Relaxed surfaces of Ra3Sn2O5S2 (I4/mmm)

Miller indices refer to the conventional cell with roughly a = 4.3 Å, c = 23.8 Å. A slab's termination, or an adsorbate's site, needn't be the most stable one. Unless it was free, the lattice is the bulk crystal's, which may come from another functional.

A (001) slab (5 O, 3 Ra, 2 S and 2 Sn atoms), relaxed in r2SCAN+rVV10:
12
Lattice="4.344 0 0 0 4.344 0 0 0 25.0515" pbc="T T F"
S 0 0 7.957
Ra 2.172 2.172 8.526
Sn 0 0 10.486
O 2.172 0 10.508
O 0 2.172 10.508
O 0 0 12.526
Ra 2.172 2.172 12.526
O 2.172 0 14.543
O 0 2.172 14.543
Sn 0 0 14.566
Ra 2.172 2.172 16.526
S 0 0 17.094
